Relaxed point defects in C3OF2 (P21/c)

Each is one defect in a periodic cell, named by the atoms that it adds and removes. Nearby atoms may have rearranged, and its site needn't be the most stable one. Unless it was free, the lattice is the bulk crystal's, which may come from another functional.

Sb in place of one F atom (C48F31O16Sb), loosely relaxed in r2SCAN+rVV10:
96
Lattice="0 10.321 0 -3.8422 5.1605 -8.1026 -13.0792 0 0.1918" pbc="T T T"
C -4.986 5.991 -7.975
C -11.31 10.965 -7.981
C -4.789 11.232 -7.948
F -6.02 6.797 -7.778
F -12.243 11.917 -7.842
C -9.46 14.984 -7.782
F -5.729 12.148 -7.704
C -9.069 10.183 -7.484
C -10.054 11.167 -7.367
C -3.761 6.324 -7.219
C -10.729 6.633 -7.215
C -15.558 10.46 -7.21
C -3.539 11.454 -7.207
C -15.71 5.391 -7.132
C -9.564 5.793 -7.073
F -7.862 10.426 -6.928
O -9.756 12.337 -6.765
O -10.83 7.746 -6.661
O -3.694 7.349 -6.552
F -14.419 10.676 -6.568
O -3.416 12.429 -6.477
F -14.637 5.684 -6.411
F -8.637 6.183 -6.194
O -5.338 10.011 -5.593
O -11.968 4.684 -5.542
O -5.369 4.777 -5.505
F -7.436 13.362 -5.483
F -7.478 8.363 -5.356
F -14.043 8.195 -5.328
O -12.006 9.994 -5.282
F -14.136 13.42 -5.251
C -5.24 9.007 -4.896
C -11.882 3.704 -4.814
C -5.281 3.778 -4.792
C -6.356 8.071 -4.715
C -11.871 8.937 -4.684
C -6.354 13.112 -4.719
C -12.951 7.934 -4.62
C -13.019 13.117 -4.6
F -2.991 9.564 -4.385
F -9.618 4.215 -4.31
C -3.985 8.709 -4.183
C -10.636 3.383 -4.1
F -3.112 4.421 -4.077
F -9.644 9.511 -4.108
C -4.092 3.529 -3.96
C -10.624 8.628 -3.956
C -6.243 7.004 -3.91
C -6.288 12.041 -3.918
C -12.834 6.845 -3.849
F -7.258 11.147 -3.831
C -12.932 12.062 -3.779
F -13.809 5.948 -3.716
F -7.24 6.153 -3.697
F -13.951 11.24 -3.553
C -3.871 7.634 -3.391
C -10.536 2.319 -3.292
C -4.001 2.452 -3.164
C -5.012 6.743 -3.152
C -10.514 7.533 -3.188
C -11.613 6.561 -3.078
C -11.685 11.748 -3.06
C -5.072 11.763 -3.115
F -9.413 2.012 -2.663
F -2.743 7.344 -2.737
F -9.412 7.241 -2.506
O -4.936 10.706 -2.516
F -2.92 2.195 -2.441
O -11.514 5.544 -2.4
O -4.96 5.846 -2.312
O -11.606 10.783 -2.309
O -6.868 2.612 -1.469
F -8.816 9.727 -1.53
O -13.344 3.016 -1.32
F -8.871 4.534 -1.261
F -2.299 4.82 -1.29
O -13.193 8.16 -1.322
F -2.306 9.755 -1.347
O -6.326 8.272 -1.196
C -6.699 3.674 -0.804
C -1.15 5.03 -0.657
C -7.829 10.125 -0.717
C -1.194 10.084 -0.678
C -13.175 4.018 -0.636
C -7.704 4.686 -0.63
C -13.131 9.169 -0.629
C -6.646 9.409 -0.577
F -4.524 2.951 -0.229
F -10.983 3.315 -0.113
C -5.462 3.892 -0.106
C -7.93 0.977 -0.003
F -9.052 1.678 -0.028
Sb -4.605 8.018 0.01
F -10.898 8.664 -0.018
C -11.91 4.24 0.091
C -11.921 9.491 0.151

Sb in place of one F atom (C48F31O16Sb, charge +2), loosely relaxed in r2SCAN+rVV10:
96
Lattice="0 10.321 0 -3.8422 5.1605 -8.1026 -13.0792 0 0.1918" pbc="T T T"
C -5.017 6.024 -7.921
C -11.42 10.968 -7.944
C -4.762 11.199 -7.924
F -12.249 11.981 -7.764
F -6.059 6.811 -7.677
C -9.335 14.918 -7.678
F -5.718 12.091 -7.622
C -9.116 10.06 -7.482
C -10.103 11.105 -7.381
C -15.509 10.453 -7.263
C -15.713 5.444 -7.171
C -3.768 6.362 -7.204
C -3.496 11.433 -7.217
C -10.698 6.508 -7.038
C -9.513 5.63 -6.855
F -7.937 10.319 -6.924
O -9.735 12.247 -6.929
F -14.35 10.685 -6.662
F -14.617 5.75 -6.491
O -3.69 7.379 -6.524
O -10.751 7.612 -6.525
O -3.367 12.405 -6.482
F -8.671 5.996 -5.922
O -5.413 4.725 -5.558
O -5.403 9.899 -5.642
F -7.454 13.282 -5.621
O -11.861 4.761 -5.519
F -7.458 8.169 -5.411
O -11.861 10.043 -5.384
F -13.984 8.333 -5.334
F -14.074 13.555 -5.338
C -5.25 8.902 -4.954
C -5.3 3.703 -4.889
C -11.833 3.772 -4.785
C -6.337 7.922 -4.754
C -6.369 13.023 -4.849
C -11.802 9.036 -4.684
C -12.915 8.074 -4.593
C -13.003 13.217 -4.637
F -3.033 9.558 -4.429
F -9.571 4.216 -4.184
C -3.985 8.672 -4.218
F -3.166 4.366 -4.097
F -9.574 9.574 -4.09
C -6.32 11.95 -4.053
C -10.625 3.415 -4.026
C -4.123 3.451 -4.035
F -7.308 11.08 -3.95
C -6.208 6.904 -3.888
C -10.582 8.723 -3.915
C -12.827 6.982 -3.816
C -12.969 12.132 -3.845
F -13.812 6.098 -3.71
F -14.004 11.316 -3.706
F -7.188 6.046 -3.613
C -3.866 7.642 -3.365
C -4.04 2.36 -3.25
C -10.588 2.332 -3.235
C -5.128 11.693 -3.201
C -4.997 6.76 -3.077
C -10.495 7.635 -3.134
C -11.763 11.774 -3.076
C -11.612 6.674 -3.038
F -9.498 1.985 -2.569
F -2.759 7.436 -2.645
F -2.994 2.114 -2.477
F -9.397 7.324 -2.452
O -5.071 10.685 -2.507
O -11.515 5.639 -2.39
O -11.711 10.773 -2.374
O -4.983 6.001 -2.097
O -6.982 2.793 -1.66
F -8.601 9.78 -1.608
O -13.343 2.996 -1.331
F -8.942 4.645 -1.339
O -13.274 8.185 -1.289
F -2.307 4.786 -1.23
O -6.209 8.365 -1.197
F -2.415 9.746 -1.187
C -6.802 3.721 -0.887
C -13.158 3.997 -0.651
C -7.832 4.759 -0.653
C -7.72 10.163 -0.706
C -1.137 5.003 -0.636
C -13.186 9.2 -0.61
C -1.252 10.103 -0.601
C -6.501 9.429 -0.541
F -4.646 2.862 -0.341
F -10.948 3.305 -0.167
C -5.519 3.831 -0.149
F -10.908 8.745 -0.121
Sb -4.375 7.993 -0.032
C -7.899 0.907 0.11
F -8.96 1.674 0.07
C -11.88 4.226 0.052
C -11.942 9.546 0.108

Sb in place of one F atom (C48F31O16Sb, charge +1, atomic moments summing to 0.7 μB), loosely relaxed in r2SCAN+rVV10:
96
Lattice="0 10.321 0 -3.8422 5.1605 -8.1026 -13.0792 0 0.1918" pbc="T T T"
C -11.34 10.997 -7.981
C -4.999 6.016 -7.95
C -4.763 11.212 -7.921
F -12.222 11.987 -7.834
F -6.039 6.811 -7.725
C -9.41 14.944 -7.714
F -5.709 12.114 -7.635
C -9.1 10.127 -7.466
C -10.072 11.146 -7.36
C -15.709 5.432 -7.155
C -3.763 6.358 -7.216
C -15.514 10.454 -7.249
C -3.499 11.437 -7.209
C -10.745 6.566 -7.147
C -9.56 5.718 -6.968
F -7.904 10.366 -6.903
O -9.727 12.306 -6.805
O -10.842 7.668 -6.613
F -14.357 10.68 -6.643
F -14.624 5.737 -6.458
O -3.688 7.378 -6.543
O -3.371 12.403 -6.466
F -8.692 6.117 -6.057
O -5.374 9.953 -5.606
O -5.351 4.74 -5.522
O -11.901 4.753 -5.51
F -7.436 13.354 -5.548
F -7.461 8.255 -5.384
F -14.033 8.286 -5.298
O -11.943 10.031 -5.32
F -14.095 13.516 -5.313
C -5.245 8.952 -4.915
C -5.268 3.732 -4.827
C -11.848 3.757 -4.793
C -6.355 13.075 -4.78
C -6.342 7.985 -4.733
C -11.848 8.996 -4.674
C -12.946 8.015 -4.587
C -13.007 13.187 -4.632
F -3.026 9.582 -4.371
F -9.581 4.225 -4.239
C -3.987 8.694 -4.183
C -10.621 3.41 -4.061
F -3.114 4.36 -4.058
F -9.611 9.528 -4.112
C -4.093 3.468 -3.977
C -6.311 11.997 -3.99
C -6.214 6.931 -3.912
C -10.609 8.666 -3.941
F -7.3 11.127 -3.901
C -12.843 6.916 -3.825
C -12.952 12.114 -3.828
F -13.824 6.026 -3.704
F -7.194 6.064 -3.681
F -13.985 11.299 -3.655
C -3.857 7.633 -3.375
C -10.561 2.328 -3.273
C -4.025 2.382 -3.187
C -10.502 7.567 -3.18
C -5.117 11.716 -3.15
C -11.618 6.61 -3.065
C -4.986 6.724 -3.132
C -11.729 11.768 -3.08
F -2.744 7.388 -2.683
F -9.456 1.986 -2.63
F -9.393 7.248 -2.521
O -5.041 10.684 -2.496
F -2.971 2.119 -2.429
O -11.524 5.584 -2.401
O -11.671 10.784 -2.355
O -4.936 5.866 -2.25
O -6.93 2.716 -1.576
F -8.702 9.699 -1.581
O -13.348 3.008 -1.329
F -8.891 4.619 -1.319
O -13.238 8.178 -1.297
F -2.364 9.757 -1.266
F -2.304 4.802 -1.234
O -6.268 8.295 -1.186
C -6.746 3.715 -0.858
C -7.748 4.751 -0.663
C -7.782 10.117 -0.722
C -13.164 4.007 -0.645
C -1.138 5.015 -0.633
C -13.16 9.193 -0.616
C -6.573 9.394 -0.558
C -1.226 10.102 -0.642
F -4.604 2.903 -0.255
F -10.959 3.312 -0.165
C -5.502 3.872 -0.121
F -10.903 8.714 -0.069
C -7.941 0.921 0.029
F -9.032 1.651 -0.025
Sb -4.524 8.009 0.041
C -11.885 4.234 0.058
C -11.931 9.529 0.13
